Relaxed structures from a DFT study of an O vacancy holding one H in amorphous Ga2O3

They can include metastable forms and reference structures, such as a clean host or a free molecule. Learned potentials proposed many of the starting structures, and made any amorphous part.

A periodic cell (Ga72HO107, charge +1), relaxed in r2SCAN:
180
Lattice="12.9124 0 0 0 12.9124 0 0 0 12.9124" pbc="T T T"
Ga 10.247 6.541 0.02
O 4.118 6.92 0.208
O 4.435 3.161 0.323
Ga 7.739 1.914 0.635
Ga 0.405 3.352 0.666
O 0.476 8.742 0.758
O 11.447 3.441 0.871
O 0.95 1.642 0.955
O 9.263 5.083 1.022
O 7.396 10.204 0.978
Ga 8.178 11.846 0.974
O 6.987 0.314 1.208
Ga 0.932 10.489 1.257
O 2.743 10.919 1.268
Ga 7.448 5.046 1.364
O 11.46 6.294 1.406
Ga 0.41 6.505 1.374
Ga 10.832 0.353 1.554
O 0.236 12.199 1.594
O 9.311 1.499 1.693
O 6.908 3.283 1.676
O 1.082 4.702 1.724
Ga 4.142 9.793 1.728
O 9.906 11.641 1.73
Ga 3.647 12.532 1.736
O 4.475 5.088 1.891
Ga 5.042 3.211 2.1
Ga 4.706 7.023 2.134
Ga 10.685 4.608 2.228
O 5.604 8.739 2.213
O 4.747 1.262 2.315
O 3.142 8.249 2.285
O 6.866 6.42 2.393
O 5.017 11.443 2.448
Ga 0.726 0.824 2.726
Ga 6.287 0.096 2.931
O 11.732 1.002 2.989
Ga 6.851 9.894 2.976
O 2.527 0.17 3.105
O 0.495 7.119 3.136
O 0.988 10.097 3.199
O 7.673 11.644 3.211
O 9.53 3.642 3.444
Ga 1.761 8.444 3.434
Ga 9.442 10.962 3.432
Ga 8.939 1.911 3.483
Ga 0.804 4.284 3.521
O 11.962 4.854 3.635
O 8.614 9.312 3.635
O 1.205 2.508 3.729
O 4.262 3.247 3.825
O 7.194 1.521 3.9
Ga 3.756 1.392 4.011
O 9.775 6.319 4.004
O 4.689 6.577 4.022
Ga 11.745 6.749 4.059
Ga 6.524 6.418 4.183
Ga 3.846 4.968 4.382
O 11.11 8.511 4.375
Ga 1.497 11.34 4.494
O 10.881 11.302 4.514
O 5.248 0.187 4.635
O 2.015 5.204 4.584
O 0.532 12.904 4.651
Ga 11.536 0.257 4.78
O 9.747 0.901 4.814
O 7.184 4.812 4.798
Ga 9.043 4.789 4.775
Ga 9.23 7.95 4.799
O 5.976 10.089 4.77
O 3.148 10.648 5.019
O 2.171 8.046 5.214
Ga 4.79 11.42 5.224
O 7.317 7.634 5.304
Ga 11.7 9.876 5.432
Ga 1.142 1.817 5.498
O 2.901 1.187 5.626
Ga 6.563 1.291 5.673
O 12.194 1.891 5.7
O 12.465 6.438 5.838
O 0.484 10.461 5.838
Ga 1.395 6.513 5.857
O 4.694 4.967 6.074
Ga 6.368 8.953 6.187
O 7.785 2.72 6.281
Ga 6.269 3.968 6.272
O 9.895 4.508 6.402
Ga 2.923 9.278 6.43
O 9.807 7.36 6.51
O 7.626 0.048 6.605
Ga 9.36 0.615 6.589
O 5.268 2.33 6.566
O 4.621 8.614 6.919
O 10.894 12.52 6.878
O 1.673 2.884 7
Ga 11.159 5.749 6.995
O 5.069 11.855 7.05
Ga 3.458 2.062 7.242
O 7.512 9.981 7.238
Ga 11.746 2.584 7.279
O 2.136 5.697 7.316
O 11.646 9.43 7.291
Ga 8.687 3.667 7.589
O 7.213 4.905 7.629
Ga 6.804 11.65 7.62
O 9.955 2.043 7.741
O 12.25 4.29 7.705
Ga 3.907 5.342 7.662
O 1.46 8.371 7.734
Ga 0.585 10.067 7.673
O 2.459 10.649 7.657
Ga 10.431 8.228 7.972
Ga 1.18 4.305 8.173
O 3.18 0.613 8.403
O 3.652 3.681 8.465
Ga 3.822 11.532 8.518
Ga 11.718 12.634 8.486
O 12.511 1.442 8.574
O 10.79 6.449 8.708
O 4.876 6.383 8.772
O 6.738 8.074 8.774
Ga 4.892 8.492 8.831
Ga 6.725 6.164 8.862
O 12.894 11.305 9.009
Ga 7.778 9.638 9.214
O 5.064 10.287 9.229
O 9.536 8.927 9.348
O 7.614 11.632 9.253
O 9.154 3.788 9.4
Ga 1.758 7.806 9.443
Ga 9.815 1.864 9.685
O 1.207 6.114 9.692
O 10.505 0.078 9.848
O 8.022 1.394 9.867
O 1.13 3.598 9.909
Ga 9.748 5.506 9.915
Ga 2.618 0.714 10.155
Ga 12.866 2.228 10.227
Ga 4.267 3.642 10.186
O 6.055 3.992 10.182
O 8.015 6.153 10.2
O 3.459 8.19 10.151
O 3.189 11.873 10.345
O 0.62 8.894 10.51
Ga 12.867 10.61 10.742
O 3.849 1.94 10.785
O 11.154 2.58 10.844
Ga 7.304 2.868 10.792
Ga 7.392 12.7 10.795
O 0.981 0.933 11.047
O 8.146 9.851 11.112
Ga 1.555 5.119 11.164
O 3.413 4.849 11.345
Ga 9.797 8.987 11.254
O 11.045 10.526 11.285
O 10.512 5.234 11.55
O 6.113 8.165 11.527
Ga 10.414 12.228 11.535
O 6.097 11.619 11.621
Ga 4.261 11.459 11.747
Ga 7.311 6.805 11.812
O 11.172 7.851 11.826
Ga 4.269 8.131 11.807
O 6.492 1.529 11.906
Ga 0.057 8.033 12.043
H 0.751 3.789 12.099
O 8.713 12.486 12.136
O 8.623 2.913 12.177
Ga 6.669 9.87 12.236
O 0.786 11.302 12.179
Ga 10.349 3.548 12.292
Ga 4.713 1.592 12.389
O 0.874 6.396 12.447
O 8.802 7.607 12.489
O 4.5 9.82 12.624
O 11.43 0.358 12.694
O 6.485 5.401 12.678
O 3.846 0.043 12.838
Ga 0.424 0.131 12.772
Ga 4.527 5.08 12.902

A periodic cell (Ga72HO107, charge +1), relaxed in HSE06:
180
Lattice="12.9124 0 0 0 12.9124 0 0 0 12.9124" pbc="T T T"
Ga 10.247 6.541 0.012
O 4.12 6.933 0.199
O 4.415 3.175 0.328
Ga 7.734 1.924 0.651
Ga 0.389 3.355 0.657
O 0.477 8.773 0.757
O 0.926 1.651 0.947
O 11.435 3.457 0.861
O 9.252 5.102 1.028
O 7.405 10.205 0.975
Ga 8.188 11.841 0.979
O 7.019 0.311 1.223
Ga 0.947 10.499 1.261
O 2.755 10.926 1.279
Ga 7.438 5.06 1.355
O 11.451 6.293 1.4
Ga 0.395 6.474 1.381
Ga 10.823 0.36 1.555
O 0.258 12.203 1.588
O 9.315 1.507 1.705
O 6.904 3.299 1.676
O 1.068 4.688 1.73
Ga 4.149 9.799 1.73
O 9.907 11.646 1.743
Ga 3.662 12.538 1.734
O 4.484 5.103 1.877
Ga 5.04 3.225 2.092
Ga 4.71 7.027 2.133
Ga 10.671 4.614 2.223
O 5.607 8.746 2.214
O 4.782 1.273 2.311
O 3.156 8.256 2.299
O 6.857 6.42 2.398
O 5.021 11.451 2.449
Ga 0.734 0.823 2.716
Ga 6.298 0.098 2.932
O 11.738 0.982 2.986
Ga 6.855 9.894 2.977
O 2.544 0.232 3.066
O 0.489 7.119 3.127
O 1 10.088 3.202
O 7.676 11.634 3.215
O 9.53 3.643 3.449
Ga 1.762 8.433 3.43
Ga 9.442 10.956 3.435
Ga 8.949 1.909 3.495
Ga 0.79 4.281 3.525
O 11.955 4.865 3.622
O 8.614 9.311 3.642
O 1.17 2.51 3.74
O 4.242 3.257 3.804
O 7.211 1.508 3.912
Ga 3.772 1.4 3.997
O 9.772 6.319 4.008
O 4.685 6.562 4.02
Ga 11.741 6.753 4.062
Ga 6.516 6.414 4.183
Ga 3.836 4.965 4.39
O 11.107 8.509 4.386
Ga 1.479 11.309 4.513
O 10.87 11.297 4.53
O 5.252 0.19 4.628
O 2.005 5.203 4.582
O 0.548 12.887 4.627
Ga 11.544 0.245 4.766
O 9.761 0.902 4.825
O 7.181 4.819 4.81
Ga 9.036 4.792 4.772
Ga 9.225 7.945 4.799
O 5.965 10.096 4.762
O 3.142 10.653 5.025
O 2.152 8.045 5.222
Ga 4.784 11.428 5.215
O 7.306 7.638 5.294
Ga 1.149 1.794 5.489
Ga 11.682 9.87 5.451
O 2.911 1.191 5.609
Ga 6.568 1.286 5.678
O 12.209 1.834 5.724
O 12.46 6.43 5.836
O 0.464 10.455 5.848
Ga 1.388 6.504 5.859
O 4.677 4.952 6.078
Ga 6.357 8.959 6.166
O 7.769 2.722 6.289
Ga 6.262 3.968 6.276
O 9.88 4.507 6.398
Ga 2.919 9.28 6.435
O 9.805 7.359 6.506
O 7.625 0.045 6.616
Ga 9.365 0.588 6.591
O 5.265 2.328 6.555
O 4.619 8.625 6.914
O 10.88 12.494 6.905
O 1.678 2.85 6.998
Ga 11.157 5.728 6.986
O 5.07 11.866 7.035
Ga 3.465 2.047 7.234
O 7.498 9.969 7.23
Ga 11.734 2.553 7.279
O 2.115 5.674 7.319
O 11.65 9.411 7.299
Ga 8.679 3.664 7.582
O 7.204 4.9 7.632
O 2.455 10.665 7.645
Ga 6.795 11.634 7.614
O 9.945 2.025 7.739
O 12.25 4.262 7.665
Ga 3.892 5.332 7.667
Ga 0.585 10.069 7.679
O 1.483 8.393 7.755
Ga 10.438 8.208 7.971
Ga 1.174 4.262 8.144
O 3.189 0.614 8.409
O 3.644 3.673 8.467
Ga 3.817 11.549 8.503
Ga 11.709 12.629 8.502
O 12.496 1.439 8.589
O 4.875 6.385 8.746
O 10.78 6.425 8.694
Ga 6.718 6.175 8.843
O 6.732 8.081 8.794
Ga 4.898 8.518 8.822
O 12.886 11.298 9.012
Ga 7.795 9.629 9.204
O 5.07 10.314 9.192
O 7.632 11.612 9.233
O 9.542 8.906 9.344
O 9.163 3.778 9.381
Ga 1.781 7.839 9.466
Ga 9.807 1.862 9.685
O 1.224 6.165 9.72
O 10.502 0.08 9.862
O 8.019 1.379 9.902
O 1.093 3.635 9.901
Ga 9.733 5.495 9.905
Ga 2.626 0.713 10.162
Ga 12.862 2.242 10.23
Ga 4.263 3.636 10.187
O 6.048 3.961 10.19
O 8.002 6.143 10.185
O 3.491 8.21 10.151
O 3.21 11.883 10.346
O 0.642 8.909 10.54
Ga 12.876 10.614 10.748
O 3.847 1.94 10.793
O 11.146 2.578 10.844
Ga 7.284 2.843 10.823
Ga 7.428 12.657 10.779
O 0.989 0.957 11.043
O 8.163 9.849 11.1
Ga 1.56 5.144 11.159
Ga 9.811 8.985 11.247
O 3.41 4.844 11.345
O 11.055 10.527 11.279
O 10.488 5.234 11.542
O 6.127 8.179 11.545
Ga 10.425 12.223 11.542
O 6.115 11.614 11.605
Ga 4.281 11.472 11.746
Ga 7.317 6.808 11.796
O 11.182 7.856 11.833
Ga 4.288 8.151 11.812
O 6.485 1.551 11.959
H 0.731 3.793 12.085
Ga 0.064 8.04 12.061
O 8.724 12.461 12.137
O 8.621 2.916 12.186
Ga 6.694 9.874 12.232
O 0.792 11.329 12.167
Ga 10.342 3.551 12.282
Ga 4.705 1.609 12.402
O 0.87 6.399 12.467
O 8.811 7.604 12.464
O 4.506 9.836 12.624
O 11.429 0.349 12.704
O 6.483 5.418 12.672
O 3.868 0.045 12.841
Ga 0.423 0.14 12.771
Ga 4.526 5.093 12.897

A periodic cell (Ga72HO107, net moment 1 μB), relaxed in r2SCAN:
180
Lattice="12.9124 0 0 0 12.9124 0 0 0 12.9124" pbc="T T T"
Ga 10.265 6.496 0.019
O 4.892 3.127 0.177
O 4.186 6.906 0.181
Ga 1.772 3.255 0.677
O 0.379 8.882 0.779
Ga 7.885 2.049 0.856
O 11.296 3.279 0.885
O 1.057 1.57 0.973
O 7.437 10.264 1.002
Ga 8.192 11.951 1.009
O 6.958 0.465 1.107
O 9.238 5.18 1.097
Ga 0.868 10.555 1.29
Ga 7.449 5.143 1.385
O 11.495 6.212 1.378
Ga 0.428 6.301 1.383
O 2.681 10.968 1.438
Ga 10.936 0.327 1.583
O 0.111 12.234 1.629
Ga 4.054 9.772 1.694
O 9.948 11.634 1.706
Ga 3.648 12.553 1.75
O 9.329 1.383 1.831
O 6.995 3.383 1.832
O 1.195 4.642 1.812
O 4.47 5.028 1.789
Ga 5.092 3.233 2.073
Ga 4.696 7.013 2.088
Ga 10.711 4.463 2.155
O 3.09 8.208 2.245
O 5.541 8.798 2.216
O 4.726 1.321 2.291
O 6.757 6.496 2.379
O 5.072 11.504 2.405
Ga 0.729 0.842 2.749
Ga 6.276 0.163 2.88
Ga 6.805 9.986 2.921
O 2.539 0.195 3.129
O 11.745 1.03 3.057
O 0.464 7.079 3.097
O 7.706 11.735 3.113
O 0.917 10.081 3.231
Ga 1.702 8.419 3.388
Ga 9.464 10.968 3.396
O 9.536 3.615 3.472
Ga 8.985 1.884 3.598
Ga 0.751 4.228 3.556
O 11.931 4.825 3.619
O 8.573 9.367 3.649
O 1.245 2.482 3.768
O 4.271 3.274 3.818
O 7.21 1.519 3.913
Ga 3.747 1.436 4.012
O 9.739 6.352 3.991
O 4.622 6.542 3.973
Ga 11.705 6.728 4.004
Ga 6.459 6.443 4.184
O 11.098 8.507 4.347
Ga 3.79 4.954 4.419
Ga 1.497 11.315 4.494
O 10.892 11.289 4.51
O 5.243 0.234 4.6
O 1.964 5.167 4.633
Ga 9.026 4.813 4.737
O 5.997 10.181 4.739
O 0.554 12.882 4.685
Ga 11.554 0.228 4.81
O 7.162 4.851 4.778
Ga 9.208 7.981 4.783
O 9.758 0.842 4.892
O 3.162 10.639 4.98
O 2.135 8.042 5.195
Ga 4.772 11.476 5.19
O 7.274 7.66 5.278
Ga 11.723 9.852 5.407
Ga 1.161 1.771 5.529
O 2.929 1.174 5.646
Ga 6.569 1.288 5.686
O 12.216 1.866 5.708
O 12.435 6.445 5.812
O 0.496 10.444 5.846
Ga 1.366 6.511 5.866
O 4.679 4.985 6.082
Ga 6.367 9.014 6.128
O 7.771 2.745 6.252
Ga 6.265 3.988 6.256
O 9.884 4.517 6.366
Ga 2.921 9.278 6.396
O 9.755 7.388 6.496
O 5.272 2.346 6.567
O 7.603 0.041 6.655
Ga 9.366 0.517 6.654
O 4.634 8.636 6.873
O 10.922 12.457 6.915
O 1.692 2.871 7.005
Ga 11.16 5.724 6.972
O 5.039 11.936 7.003
Ga 3.478 2.074 7.249
O 7.506 9.995 7.22
Ga 11.742 2.564 7.272
O 2.12 5.698 7.336
O 11.674 9.401 7.27
Ga 8.691 3.666 7.56
O 7.215 4.92 7.613
O 2.46 10.66 7.615
O 9.963 2.012 7.701
O 12.258 4.274 7.669
Ga 3.901 5.351 7.684
Ga 0.593 10.047 7.68
Ga 6.73 11.626 7.656
O 1.487 8.367 7.763
Ga 10.453 8.211 7.943
Ga 1.182 4.282 8.169
O 3.187 0.632 8.421
O 3.665 3.683 8.474
Ga 3.793 11.586 8.473
Ga 11.76 12.609 8.515
O 12.518 1.437 8.57
O 4.908 6.416 8.732
O 10.806 6.44 8.677
Ga 6.754 6.212 8.817
O 6.748 8.123 8.83
Ga 4.911 8.549 8.789
O 0.025 11.28 9.033
O 5.087 10.364 9.102
Ga 7.848 9.65 9.206
O 9.229 3.803 9.325
O 9.596 8.935 9.327
O 7.615 11.614 9.256
Ga 1.793 7.817 9.485
Ga 9.854 1.851 9.641
O 8.11 1.376 9.805
O 1.259 6.131 9.762
O 10.539 0.047 9.852
O 1.11 3.607 9.898
Ga 9.764 5.491 9.896
O 3.523 8.228 10.12
Ga 2.584 0.702 10.166
Ga 12.856 2.245 10.227
Ga 4.272 3.61 10.203
O 6.064 3.918 10.204
O 8.035 6.183 10.159
O 3.196 11.873 10.329
O 0.692 8.912 10.578
O 11.14 2.57 10.81
Ga 7.252 2.709 10.78
Ga 0.022 10.624 10.791
Ga 7.336 12.661 10.798
O 3.642 2.011 10.889
O 0.935 0.921 11.023
O 8.259 9.85 11.101
Ga 1.573 5.103 11.222
Ga 9.895 8.965 11.24
O 3.475 4.874 11.332
O 11.107 10.519 11.313
O 6.297 1.222 11.443
Ga 10.404 12.208 11.542
O 10.432 5.176 11.559
O 6.15 8.225 11.6
O 6.083 11.448 11.621
Ga 4.248 11.402 11.739
Ga 7.369 6.845 11.777
O 11.23 7.778 11.786
Ga 4.287 8.144 11.803
Ga 0.093 8.056 12.12
O 8.695 12.452 12.122
O 8.534 2.842 12.213
H 0.945 3.9 12.242
Ga 6.83 9.854 12.25
O 0.846 11.368 12.211
Ga 4.73 1.505 12.323
Ga 10.355 3.464 12.294
O 0.977 6.461 12.52
O 8.858 7.629 12.475
O 4.236 9.789 12.64
O 11.416 0.364 12.683
O 6.562 5.451 12.657
Ga 0.409 0.18 12.767
Ga 4.647 5.075 12.822
O 3.849 12.904 12.837

A periodic cell (Ga72HO107, net moment 1 μB), relaxed in HSE06:
180
Lattice="12.9124 0 0 0 12.9124 0 0 0 12.9124" pbc="T T T"
Ga 10.277 6.504 0.006
O 4.985 3.105 0.133
O 4.227 6.899 0.109
Ga 1.783 3.264 0.714
O 0.399 8.906 0.772
Ga 7.905 2.117 0.908
O 11.238 3.296 0.888
O 1.019 1.604 0.966
O 7.417 10.301 1.015
Ga 8.189 11.988 1.04
O 6.993 0.532 1.097
O 9.225 5.234 1.114
Ga 0.886 10.564 1.298
Ga 7.44 5.187 1.37
O 11.498 6.19 1.355
Ga 0.421 6.277 1.411
Ga 3.859 9.524 1.517
O 2.728 10.92 1.537
Ga 10.901 0.382 1.583
O 0.18 12.237 1.634
O 4.458 5.01 1.704
O 9.958 11.667 1.7
Ga 3.736 12.486 1.787
O 9.333 1.434 1.884
O 7 3.444 1.86
O 1.189 4.633 1.856
Ga 5.095 3.254 2.046
Ga 4.687 6.943 2.049
Ga 10.692 4.492 2.162
O 2.973 8.017 2.179
O 5.411 8.835 2.176
O 4.784 1.374 2.282
O 6.687 6.512 2.356
O 5.218 11.615 2.485
Ga 0.764 0.845 2.731
Ga 6.327 0.256 2.894
Ga 6.636 10.138 2.859
O 11.767 1.026 3.038
O 2.597 0.267 3.061
O 0.406 7.066 3.12
O 7.747 11.806 3.092
O 0.933 10.04 3.232
Ga 1.666 8.366 3.398
Ga 9.447 10.971 3.377
O 9.533 3.66 3.505
Ga 0.725 4.242 3.598
O 11.907 4.845 3.642
O 8.525 9.414 3.629
Ga 9.011 1.925 3.658
O 1.215 2.493 3.786
O 4.233 3.311 3.794
O 4.577 6.493 3.937
Ga 3.775 1.469 3.982
O 7.242 1.566 3.956
O 9.725 6.404 4.008
Ga 11.669 6.745 4.058
Ga 6.408 6.444 4.168
O 11.095 8.525 4.37
Ga 3.74 4.946 4.468
Ga 1.471 11.265 4.503
O 10.876 11.305 4.508
O 5.261 0.312 4.621
O 0.584 12.857 4.613
O 1.92 5.185 4.693
O 5.969 10.249 4.715
Ga 11.567 0.217 4.758
O 7.161 4.888 4.79
Ga 9.024 4.876 4.757
Ga 9.151 8.056 4.752
O 9.789 0.865 4.931
O 3.158 10.679 4.988
O 7.189 7.695 5.204
O 2.131 8.045 5.206
Ga 4.759 11.552 5.167
Ga 11.683 9.873 5.432
Ga 1.188 1.725 5.506
O 2.954 1.157 5.615
Ga 6.581 1.304 5.724
O 12.255 1.761 5.745
O 12.416 6.446 5.876
O 0.467 10.454 5.858
Ga 1.356 6.544 5.952
O 4.667 4.982 6.101
Ga 6.371 9.066 6.066
O 7.77 2.771 6.27
Ga 6.275 4.014 6.264
O 9.893 4.559 6.376
Ga 2.944 9.302 6.366
O 9.519 7.59 6.489
O 5.28 2.371 6.594
O 7.591 0.05 6.696
Ga 9.368 0.464 6.674
O 4.647 8.668 6.838
O 1.722 2.805 6.994
Ga 11.284 5.568 7.042
O 5.011 11.992 6.982
O 10.884 12.385 6.981
Ga 3.5 2.037 7.228
O 7.472 10.021 7.205
Ga 11.765 2.447 7.301
O 11.682 9.374 7.27
O 2.12 5.661 7.378
Ga 8.707 3.677 7.555
O 7.235 4.938 7.61
O 2.453 10.618 7.626
O 9.975 1.979 7.707
O 12.321 4.153 7.681
Ga 3.914 5.341 7.717
Ga 0.583 10.009 7.679
Ga 6.67 11.617 7.685
O 1.468 8.327 7.754
Ga 10.425 8.194 7.881
Ga 1.267 4.176 8.175
O 3.175 0.63 8.429
Ga 3.764 11.615 8.444
O 3.618 3.675 8.498
O 12.529 1.371 8.615
O 10.779 6.417 8.611
Ga 11.741 12.55 8.559
O 4.949 6.432 8.69
Ga 4.937 8.612 8.733
Ga 6.788 6.278 8.754
O 6.756 8.171 8.857
O 5.106 10.431 9.022
O 0.03 11.236 9.047
Ga 7.904 9.664 9.18
O 9.277 3.802 9.293
O 9.631 8.916 9.315
O 7.621 11.603 9.255
Ga 1.811 7.821 9.48
Ga 9.857 1.836 9.646
O 8.127 1.364 9.839
O 1.279 6.159 9.823
O 10.543 0.036 9.894
O 1.094 3.601 9.922
Ga 9.753 5.489 9.874
O 3.569 8.234 10.036
O 8.037 6.196 10.12
Ga 2.575 0.684 10.181
Ga 4.261 3.55 10.214
O 6.044 3.843 10.213
Ga 12.85 2.232 10.251
O 3.199 11.866 10.32
O 0.747 8.912 10.61
Ga 7.218 2.644 10.812
O 11.133 2.564 10.819
Ga 0.062 10.614 10.815
Ga 7.339 12.615 10.806
O 3.621 1.974 10.933
O 0.933 0.912 11.039
O 8.323 9.862 11.086
Ga 1.592 5.108 11.248
Ga 9.95 8.964 11.214
O 3.485 4.84 11.322
O 11.145 10.518 11.323
O 6.249 1.137 11.384
O 10.401 5.184 11.544
O 6.186 8.252 11.619
O 6.071 11.371 11.615
Ga 10.406 12.188 11.574
Ga 7.397 6.857 11.741
Ga 4.329 8.114 11.712
Ga 4.243 11.372 11.724
O 11.267 7.774 11.786
Ga 0.129 8.041 12.134
O 8.69 12.419 12.133
O 8.513 2.849 12.227
Ga 6.924 9.848 12.247
O 0.876 11.378 12.226
Ga 10.335 3.476 12.279
H 0.962 3.904 12.264
Ga 4.741 1.463 12.35
O 8.883 7.639 12.438
O 4.033 9.727 12.537
O 6.592 5.469 12.624
O 0.99 6.45 12.563
O 11.421 0.351 12.706
Ga 0.413 0.181 12.785
Ga 4.692 5.056 12.761
O 3.891 12.844 12.873

A periodic cell (Ga72HO107, charge -1), relaxed in r2SCAN:
180
Lattice="12.9124 0 0 0 12.9124 0 0 0 12.9124" pbc="T T T"
Ga 10.229 6.51 0.016
O 4.72 3.128 0.162
O 4.149 6.921 0.159
Ga 0.29 3.231 0.303
O 0.3 8.896 0.792
Ga 7.878 2.009 0.895
O 11.286 3.36 0.9
O 0.969 1.591 0.994
O 7.435 10.253 1.003
Ga 8.214 11.93 1.027
O 6.97 0.424 1.121
O 9.204 5.107 1.065
Ga 0.843 10.544 1.3
Ga 7.408 5.111 1.363
Ga 0.355 6.288 1.363
O 11.403 6.255 1.425
O 2.653 10.978 1.464
Ga 11.004 0.197 1.626
O 0.88 4.5 1.654
O 4.465 5.047 1.746
Ga 4.032 9.781 1.684
O 9.952 11.566 1.739
O 0.064 12.212 1.665
Ga 3.645 12.563 1.731
O 9.365 1.35 1.824
O 6.931 3.355 1.793
Ga 5.027 3.227 2.021
Ga 4.664 7.013 2.054
Ga 10.639 4.536 2.219
O 3.067 8.215 2.237
O 5.521 8.788 2.185
O 4.734 1.305 2.271
O 6.76 6.486 2.352
O 5.06 11.49 2.382
Ga 0.719 0.86 2.757
Ga 6.278 0.153 2.882
Ga 6.785 9.975 2.9
O 2.529 0.219 3.099
O 11.72 1.007 3.102
O 0.451 7.04 3.086
O 7.704 11.714 3.122
O 0.888 10.053 3.24
Ga 1.679 8.394 3.381
Ga 9.447 10.941 3.439
O 9.501 3.596 3.48
Ga 0.711 4.195 3.464
Ga 9.035 1.832 3.602
O 8.549 9.342 3.643
O 11.892 4.82 3.656
O 1.201 2.475 3.784
O 4.227 3.27 3.762
O 7.246 1.49 3.91
O 4.597 6.535 3.937
Ga 3.746 1.43 3.988
O 9.705 6.325 3.987
Ga 11.684 6.717 4.016
Ga 6.434 6.427 4.149
O 11.084 8.485 4.34
Ga 3.77 4.943 4.379
O 1.935 5.151 4.539
Ga 1.472 11.29 4.497
O 5.246 0.231 4.572
O 10.872 11.26 4.557
O 7.132 4.835 4.749
O 5.971 10.18 4.705
O 0.558 12.867 4.702
Ga 8.994 4.79 4.764
Ga 9.171 7.964 4.777
Ga 11.563 0.213 4.888
O 9.759 0.809 4.934
O 3.145 10.624 4.957
O 7.227 7.645 5.249
O 2.112 8.008 5.191
Ga 4.75 11.478 5.165
Ga 11.714 9.813 5.421
Ga 1.156 1.776 5.538
O 2.93 1.183 5.619
Ga 6.603 1.27 5.685
O 12.222 1.851 5.778
O 12.416 6.44 5.825
Ga 1.352 6.451 5.826
O 0.49 10.409 5.849
O 4.649 4.973 6.041
Ga 6.357 9.022 6.091
O 7.773 2.757 6.242
Ga 6.251 3.988 6.242
O 9.871 4.532 6.379
Ga 2.89 9.268 6.39
O 5.282 2.337 6.519
O 9.669 7.439 6.49
O 7.604 0.029 6.697
Ga 9.383 0.476 6.707
O 4.623 8.665 6.842
O 1.703 2.86 7.008
Ga 11.212 5.642 7.002
O 5.019 11.996 6.953
O 10.987 12.477 6.955
Ga 3.492 2.08 7.215
O 7.491 10 7.187
O 2.085 5.663 7.315
O 11.687 9.363 7.277
Ga 11.811 2.496 7.399
Ga 8.685 3.654 7.567
O 7.216 4.949 7.566
Ga 3.88 5.373 7.647
O 2.452 10.682 7.586
O 9.96 2.004 7.714
O 12.288 4.248 7.704
Ga 0.588 10.048 7.694
Ga 6.664 11.594 7.685
O 1.514 8.385 7.782
Ga 10.439 8.189 7.923
Ga 1.209 4.223 8.221
O 3.162 0.642 8.376
O 3.718 3.684 8.405
Ga 3.77 11.64 8.428
O 4.913 6.47 8.632
Ga 11.852 12.685 8.576
O 10.787 6.422 8.656
Ga 4.926 8.603 8.749
O 12.516 1.492 8.754
Ga 6.75 6.238 8.771
O 6.748 8.156 8.842
O 5.131 10.441 8.989
O 0.049 11.274 9.051
Ga 7.875 9.66 9.19
O 9.189 3.803 9.328
O 9.611 8.936 9.318
O 7.627 11.598 9.253
Ga 1.837 7.849 9.505
Ga 9.892 1.779 9.633
O 8.137 1.317 9.829
O 1.411 6.158 9.836
O 10.509 12.877 9.836
Ga 9.732 5.482 9.88
O 1.223 3.631 9.954
Ga 2.528 0.741 10.114
Ga 4.381 3.606 10.112
O 6.175 3.85 10.07
O 8.019 6.215 10.131
O 3.57 8.327 10.095
O 3.212 11.909 10.292
O 0.7 8.918 10.59
O 3.678 2.023 10.786
Ga 0.013 2.524 10.845
Ga 7.296 2.667 10.77
Ga 0.042 10.634 10.809
Ga 7.347 12.643 10.806
O 11.011 2.544 10.862
O 0.926 0.852 11.015
O 3.804 5.057 11.095
O 8.271 9.847 11.099
Ga 9.907 8.98 11.229
Ga 1.836 5.104 11.259
O 11.127 10.51 11.337
O 6.304 1.218 11.478
Ga 10.413 12.202 11.546
O 10.381 5.191 11.561
O 6.148 8.235 11.612
O 6.072 11.43 11.601
Ga 4.23 11.419 11.718
Ga 7.355 6.842 11.76
O 11.203 7.773 11.777
Ga 4.29 8.163 11.79
Ga 0.069 8.064 12.122
O 8.7 12.421 12.14
Ga 6.843 9.855 12.246
Ga 4.685 1.521 12.264
O 8.485 2.836 12.261
Ga 10.254 3.483 12.29
O 0.865 11.338 12.252
H 1.99 4.175 12.512
O 0.895 6.476 12.53
O 8.821 7.628 12.497
O 6.557 5.434 12.626
O 4.194 9.807 12.629
O 11.427 0.324 12.709
O 3.827 0.001 12.816
Ga 0.44 0.164 12.768
Ga 4.64 5.083 12.768
